Relaxed structures from a DFT study of an O vacancy near the interface of amorphous HfO2 on amorphous InGa3Zn2O8

They can include metastable forms and reference structures, such as a clean host or a free molecule. Learned potentials proposed many of the starting structures, and made any amorphous part.

A periodic cell (Ga60Hf80In20O319Zn40, charge +1, net moment 1 μB), relaxed in HSE06:
519
Lattice="11 11 0 -11 11 0 0 0 25.96" pbc="T T T"
O -4.763 8.414 0.016
O 6.242 8.42 0.021
Ga 0.852 4.848 0.166
Ga 0.853 15.853 0.152
O 0.64 1.338 0.409
O 0.637 12.354 0.403
Ga -9.218 9.38 0.568
Ga 1.788 9.379 0.564
O 4.503 5.764 0.728
O -6.745 11.005 0.683
O 4.298 11.011 0.664
O 4.493 16.755 0.739
O 0.431 8.142 0.87
O -7.594 8.461 0.908
O 3.428 8.477 0.899
O -0.74 16.858 0.929
O 0.427 19.143 0.875
O -0.742 5.862 0.952
Zn 4.781 12.906 1.001
In -1.243 2.395 1.075
Zn -6.251 12.892 1.055
In -1.245 13.445 1.108
O -3.303 9.983 1.297
O 7.744 9.956 1.288
O 1.822 5.54 1.64
O 1.801 16.522 1.642
O -3.834 5.824 1.698
Zn 7.302 11.826 1.687
Zn -3.709 11.866 1.688
O -3.823 16.857 1.695
Zn -3.974 8.003 1.782
Zn 7.074 7.974 1.772
In -1.227 9.808 1.816
In -1.194 20.785 1.823
O -9.938 10.376 1.988
O 1.058 10.393 1.961
Zn -5.296 15.576 2.049
Ga -6.529 9.78 2.096
Ga 4.496 9.789 2.08
Ga -9.588 12.287 2.148
Ga 1.413 12.302 2.145
O -4.761 13.621 2.14
O 6.278 13.649 2.124
Zn 5.67 15.588 2.075
O 3.165 13.044 2.194
O 0.626 3.083 2.332
Ga 0.527 6.796 2.255
O -7.84 13.026 2.303
Ga 0.482 17.771 2.253
In 3.48 6.787 2.426
O -2.058 7.777 2.36
O 0.593 14.03 2.411
In 3.442 17.767 2.439
O -2.003 18.781 2.379
Ga -2.135 5.737 2.513
O -1.652 11.859 2.469
O 9.36 11.862 2.497
Ga -2.127 16.616 2.538
O -2.091 14.729 2.565
O -1.962 3.771 2.682
Zn 2.563 3.892 2.678
Zn 2.591 14.858 2.701
O -5.805 8.079 2.851
O 5.22 8.095 2.862
O -5.263 11.057 3.01
O 5.785 11.066 2.961
O 1.745 7.873 3.113
O 1.698 18.823 3.157
O 4.221 4.927 3.336
O 4.203 15.919 3.373
O -7.677 10.117 3.501
O 3.361 10.175 3.483
O -0.433 16.799 3.545
O -0.383 5.846 3.559
Zn -3.449 13.873 3.63
Zn 7.536 13.858 3.622
Ga -0.231 4.026 3.655
Ga 1.528 9.668 3.724
Zn 4.038 12.016 3.718
Ga -9.496 9.616 3.768
Zn -7.001 11.926 3.819
Ga 0.132 15.073 3.894
O -0.735 9.633 3.953
O -0.658 20.611 3.977
O 1.172 11.748 4.091
O -9.861 11.877 4.054
O -2.791 6.046 4.32
O -2.844 17.04 4.306
In -1.986 7.983 4.515
Ga 6.732 10.649 4.454
Ga -4.259 10.652 4.47
In -0.916 11.781 4.496
In -1.95 18.933 4.505
O 2.002 4.128 4.639
In 10.073 11.703 4.555
O 1.866 15.307 4.566
Ga -5.601 7.888 4.709
Ga 5.447 7.89 4.708
O -3.94 8.881 4.663
O 7.096 8.889 4.695
O 3.429 6.895 4.867
O -2.977 11.961 4.946
O 7.993 11.987 4.927
O 3.478 17.919 4.886
O -0.762 13.951 5.041
O -0.592 2.93 5.077
Ga 3.559 5.084 5.143
O -4.443 14.567 5.081
O 6.601 14.581 5.096
Ga 3.432 16.07 5.162
O 3.664 12.975 5.283
In 1.771 2.238 5.528
Ga -3.802 5.212 5.56
O 1.588 9.282 5.569
O -7.272 12.667 5.553
Ga -3.81 16.183 5.561
O 1.623 20.316 5.635
O 5.839 6.412 5.698
O -5.105 6.467 5.722
O 5.827 11.228 5.948
O -5.08 11.179 6.027
In 1.891 12.248 6.029
Ga 2.738 8.016 6.122
Ga 2.74 19.009 6.147
Zn -5.918 13.863 6.208
Zn 5.035 13.936 6.169
O 4.557 8.68 6.319
O -6.459 8.71 6.359
O -1.318 7.945 6.471
O -1.27 18.887 6.451
O -0.204 11.321 6.56
O 10.621 11.283 6.573
Zn 0.006 9.32 6.69
Ga 7.37 12.115 6.742
Zn -0.01 20.35 6.694
Ga -0.67 3.5 6.84
O 4.073 4.482 6.824
Ga -3.521 12.083 6.785
Ga -0.559 14.378 6.81
O 4.054 15.555 6.837
Ga -6.272 10.383 7.141
Ga 4.71 10.366 7.096
O 0.94 2.73 7.338
O -3.073 5.192 7.278
O -0.496 5.241 7.252
O 1.046 13.633 7.329
O -0.476 16.123 7.298
O -3.073 16.183 7.272
Zn -5.36 7.235 7.428
Zn 5.651 7.233 7.406
O 2.996 10.979 7.375
O -1.989 2.391 7.552
Ga -1.914 6.647 7.633
O -4.65 13.305 7.586
O -1.908 13.302 7.587
O 6.262 13.327 7.571
Ga -1.878 17.6 7.615
O 2.036 7.437 7.712
O 2.066 18.369 7.719
O -2.686 10.742 7.816
O 8.197 10.82 7.827
O -3.611 7.649 8.238
O 7.39 7.651 8.209
Ga -1.071 11.617 8.221
Ga 9.813 11.713 8.163
Zn 0.896 5.921 8.292
Zn 0.92 16.863 8.281
O -5.238 10.406 8.646
O 5.719 10.373 8.605
O 0.482 20.719 8.639
In -3.378 3.622 8.691
O 0.39 9.812 8.672
In -3.299 14.599 8.689
Ga 4.222 4.662 8.768
Ga 7.419 9.414 8.85
Ga 4.182 15.658 8.785
O 4.538 6.643 8.877
O -6.454 6.651 8.905
Ga -3.544 9.407 8.876
Ga -8.763 10.262 8.856
Ga 2.191 10.326 8.905
Zn 1.805 2.645 8.968
Zn 1.77 13.643 9.038
O -7.216 13.867 9.122
O -0.817 6.901 9.226
Zn -5.514 12.544 9.204
Zn 5.456 12.511 9.187
O 3.762 13.859 9.155
O -0.798 17.875 9.208
Ga 2.845 7.377 9.447
Ga 2.851 18.351 9.462
O 2.357 5.451 9.581
O -7.523 9.148 9.595
O 3.439 9.162 9.593
O -4.982 15.633 9.552
O 5.979 15.635 9.585
O 2.376 16.426 9.602
O -9.014 11.756 9.829
Ga -0.277 8.686 10.03
O 1.956 11.766 9.976
O -1.088 11.983 10.047
O 9.903 11.995 9.99
Ga -0.261 19.664 10
O -2.05 9.313 10.145
O 8.96 9.308 10.095
O -3.814 13.053 10.11
O 7.166 13.05 10.089
In -4.692 6.637 10.214
In 6.323 6.635 10.185
O -2.144 4.153 10.43
O -2.132 15.152 10.448
O -4.567 8.83 10.487
O 6.426 8.83 10.47
O 1.332 7.81 10.602
O 1.353 18.791 10.604
Ga -1.451 5.855 10.687
Ga -6.115 9.902 10.684
Ga 4.856 9.874 10.671
Ga -1.44 16.857 10.682
O 1.19 3.089 10.75
O -6.188 11.72 10.785
O 4.833 11.692 10.79
O 1.12 14.131 10.776
Zn -10.489 11.443 11.05
Ga -2.682 11.932 11.026
Ga 8.315 11.939 10.995
O -2.862 6.844 11.176
Zn 0.495 11.443 11.151
In -7.713 13.006 11.192
In 3.321 12.984 11.213
O -2.851 17.853 11.152
Ga 1.856 4.786 11.391
Ga 1.844 15.784 11.425
Zn -3.741 14.47 11.581
Zn 7.259 14.47 11.576
O 3.557 4.024 11.67
O -0.018 5.27 11.668
Ga -3.044 8.801 11.693
Ga 7.965 8.804 11.655
O 3.537 15.002 11.707
O -0.024 16.316 11.697
O 0.122 20.598 11.81
O -5.92 6.663 11.888
O 5.101 6.664 11.866
O 0.101 9.59 11.86
In -0.699 3.13 12.035
In -0.71 14.139 12.052
O -3.307 10.682 12.214
O 7.713 10.681 12.183
O -6.456 9.372 12.387
O 4.524 9.357 12.384
Ga 4.739 5.051 12.533
Ga 1.139 8.015 12.494
O -2.621 13.095 12.512
O 8.385 13.092 12.488
Ga 4.729 16.042 12.541
Ga 1.149 19.025 12.487
O 0.014 1.267 12.752
O 2.11 6.298 12.814
O -0.002 12.284 12.832
O 2.114 17.306 12.828
O -8.199 11.923 12.89
O 2.815 11.937 12.926
O -4.763 15.112 12.988
O 6.232 15.106 12.983
Zn -5.297 8.051 13.198
Zn 5.708 8.053 13.185
O 1.282 3.685 13.326
O 7.612 8.245 13.344
O 1.28 14.716 13.345
O -0.409 7.365 13.379
O -3.39 8.232 13.376
Zn 10.409 10.425 13.425
O -0.397 18.41 13.402
Zn -0.6 10.41 13.475
Zn -7.542 10.214 13.617
Zn 3.455 10.209 13.623
O -1.283 4.183 13.811
O -1.288 15.199 13.819
Hf 0.269 5.494 13.866
Hf 0.256 16.522 13.877
O 2.118 19.608 14.048
Hf 1.564 1.898 14.099
O 2.108 8.597 14.055
Hf -3.574 11.794 14.099
Hf 7.425 11.784 14.078
Hf 1.575 12.935 14.109
O 4.304 5.229 14.374
O 4.309 16.23 14.386
Zn -2.072 7.427 14.531
Zn -2.068 18.478 14.518
Hf 3.188 6.913 14.71
O -2.061 10.677 14.732
O 8.954 10.677 14.698
O -5.263 13.017 14.723
O 5.739 13.009 14.712
Hf 3.188 17.915 14.711
O -6.071 7.928 14.972
O 4.931 7.923 14.964
O -10.439 10.814 15.034
O 0.547 10.784 15.066
Hf -5.254 15.008 15.053
Hf 5.751 15 15.052
O -4.864 10.607 15.275
O 6.144 10.601 15.264
O -2.515 13.126 15.343
O 8.471 13.115 15.327
O 1.67 5.662 15.364
O 1.666 16.677 15.37
O -7.691 10.566 15.515
O 3.312 10.561 15.524
O -7.979 13.407 15.49
O 3.043 13.427 15.501
O -3.656 5.034 15.598
O -0.91 5.928 15.608
O -3.667 16.046 15.611
O -0.915 16.942 15.62
O 0.382 2.209 15.738
Hf -1.849 4.064 15.811
O 0.417 13.185 15.765
Hf -1.857 15.082 15.817
Hf -9.421 9.454 16.145
Hf -1.045 11.84 16.11
Hf 9.949 11.84 16.092
Hf -6.391 11.967 16.114
Hf 4.613 11.968 16.111
O -3.031 18.893 16.144
O -3.034 7.874 16.159
Hf 1.583 9.444 16.156
Hf -4.825 8.843 16.429
Hf 6.173 8.843 16.425
O 2.716 7.663 16.599
O 2.715 18.679 16.596
O 0.004 8.095 16.708
O 0.007 19.103 16.705
O -5.589 14.942 17.04
O 5.423 14.943 17.04
Hf 1.827 2.979 17.141
O -0.035 4.111 17.066
Hf 0.686 6.188 17.076
O -0.039 15.106 17.064
Hf 0.683 17.193 17.081
Hf 1.837 13.978 17.154
O -0.887 10.37 17.5
O 10.116 10.374 17.483
O -5.506 7.171 17.556
O 5.495 7.17 17.554
O -5.053 12.196 17.616
O 5.954 12.195 17.61
O -2.544 4.268 17.724
Hf -1.86 8.482 17.742
O -2.55 15.259 17.732
Hf -1.86 19.482 17.737
Hf -4.142 5.603 17.809
Hf -4.148 16.598 17.815
O -1.469 1.83 17.868
O -6.054 9.697 17.915
O -3.508 9.678 17.901
O 4.948 9.695 17.914
O 7.493 9.678 17.897
O -8.84 10.088 17.882
O 2.166 10.074 17.896
O -1.463 12.821 17.887
O -7.502 12.869 17.882
O 3.507 12.863 17.884
O 2.179 4.814 18.009
O 2.179 15.819 18.01
Hf -7.31 8.066 18.432
Hf 3.693 8.065 18.435
O 1.052 1.765 18.543
O 1.066 12.763 18.558
O -2.753 6.834 18.689
O -2.753 17.831 18.679
Hf -5.728 13.823 18.805
Hf 5.282 13.823 18.801
Hf -0.936 3.642 18.907
O -0.236 5.756 18.918
Hf -0.937 14.634 18.91
O -0.24 16.75 18.918
O 1.668 7.503 18.992
O 1.663 18.501 18.986
Hf -4.598 10.921 19.206
Hf 6.41 10.922 19.203
Hf 10.078 11.415 19.234
Hf -0.928 11.402 19.253
Hf -8.328 11.489 19.307
Hf 2.68 11.487 19.309
O -4.902 15.731 19.44
O 6.103 15.736 19.436
O -0.86 8.425 19.547
O -0.863 19.419 19.541
O 3.839 6.425 19.661
O 3.839 17.431 19.661
O -4.095 13.079 19.807
O 6.915 13.083 19.802
Hf 1.783 5.612 19.917
Hf 1.781 16.61 19.916
O -6.379 11.925 19.983
O 4.632 11.923 19.982
O -7.736 9.407 20.085
O 3.273 9.403 20.091
O -2.645 10.794 20.108
O 8.367 10.795 20.1
O -10.223 10.772 20.16
O 0.782 10.773 20.173
O 0.739 3.887 20.327
O -2.122 4.518 20.291
O 0.742 14.882 20.324
O -2.124 15.511 20.295
O -1.114 2.066 20.442
Hf -1.539 6.503 20.448
O -1.111 13.06 20.449
O -6.811 14.434 20.439
O 4.197 14.434 20.433
Hf -1.54 17.496 20.445
Hf 0.971 8.761 20.506
Hf 0.965 19.761 20.502
O -4.87 9.744 20.92
O 6.142 9.742 20.913
O -8.638 12.586 21.129
O 2.376 12.58 21.13
Hf 4.728 5.32 21.184
Hf 4.732 16.322 21.176
O 0.407 6.788 21.274
O -2.946 7.686 21.328
Hf -3.43 14.273 21.276
Hf 7.577 14.279 21.27
O 0.406 17.783 21.27
O -2.941 18.684 21.323
Hf 0.565 2.276 21.525
Hf 0.576 13.265 21.518
O 2.655 5.598 21.747
O 2.658 16.593 21.742
Hf -2.915 9.63 21.796
Hf 8.097 9.63 21.787
Hf -6.634 9.051 21.865
Hf 4.379 9.053 21.863
O -0.745 9.469 21.928
O -0.731 20.459 21.925
O -4.376 4.921 21.989
O -5.725 7.183 22.01
O 5.278 7.183 22.005
Hf -6.795 13.003 21.996
Hf 4.213 13.003 21.992
O -4.379 15.918 21.99
O 2.279 8.44 22.144
O 2.279 19.436 22.136
O -1.878 5.735 22.512
O -6.763 10.965 22.535
O 4.257 10.968 22.534
O -4.791 13.157 22.521
O 6.221 13.159 22.515
O -1.881 16.732 22.517
O -2.308 2.805 22.905
Hf -3.786 6.695 22.949
O -2.317 13.795 22.905
O -6.776 14.966 22.906
O 4.229 14.965 22.896
Hf -3.782 17.693 22.946
O 0.488 3.455 23.133
Hf 1.626 6.775 23.069
O 0.487 14.444 23.121
Hf 1.627 17.768 23.063
O 0.42 0.932 23.239
O 0.424 11.924 23.236
O 7.119 8.74 23.443
O -3.878 8.736 23.458
O -2.349 10.743 23.483
O 8.663 10.743 23.474
Hf -0.36 10.15 23.727
Hf -0.342 21.143 23.725
Hf -1.327 4.342 23.826
Hf -1.323 15.324 23.815
O 0.338 8.216 23.985
O -6.76 8.928 24.02
O 4.249 8.93 24.012
O -7.838 12.71 24.022
O 3.17 12.71 24.02
O 0.358 19.213 23.983
O 3.082 6.356 24.414
Hf -3.919 13.238 24.419
Hf 7.095 13.227 24.403
O 3.083 17.351 24.41
O 0.29 5.793 24.511
O -5.235 5.975 24.469
O 5.772 5.978 24.464
O 0.288 16.789 24.489
Hf -7.073 10.866 24.568
Hf 3.934 10.867 24.564
Hf 1.274 2.162 24.671
O -4.928 11.329 24.722
O 6.104 11.328 24.716
Hf 1.275 13.16 24.671
Hf 4.128 4.487 24.78
O -2.587 6.722 24.761
Hf 4.126 15.485 24.769
O -2.593 17.762 24.759
O -2.976 3.983 24.994
O -9.082 10.326 24.98
O 1.935 10.326 24.98
O -2.986 15.001 24.976
Hf -3.522 9.938 25.123
Hf 7.496 9.919 25.112
Hf 4.612 7.464 25.345
Hf -0.826 7.365 25.386
Hf -6.401 7.46 25.356
O -5.598 14.022 25.436
O 5.42 14.024 25.411
Hf -0.817 18.361 25.377
O -0.343 3.493 25.529
O 2.319 3.813 25.481
O -1.418 9.429 25.492
O -0.34 14.495 25.519
O 2.317 14.82 25.459
O -1.399 20.431 25.472
Zn -3.794 5.52 25.783
Zn -3.774 16.54 25.784
O -2.783 12.37 25.892
O 8.227 12.368 25.908
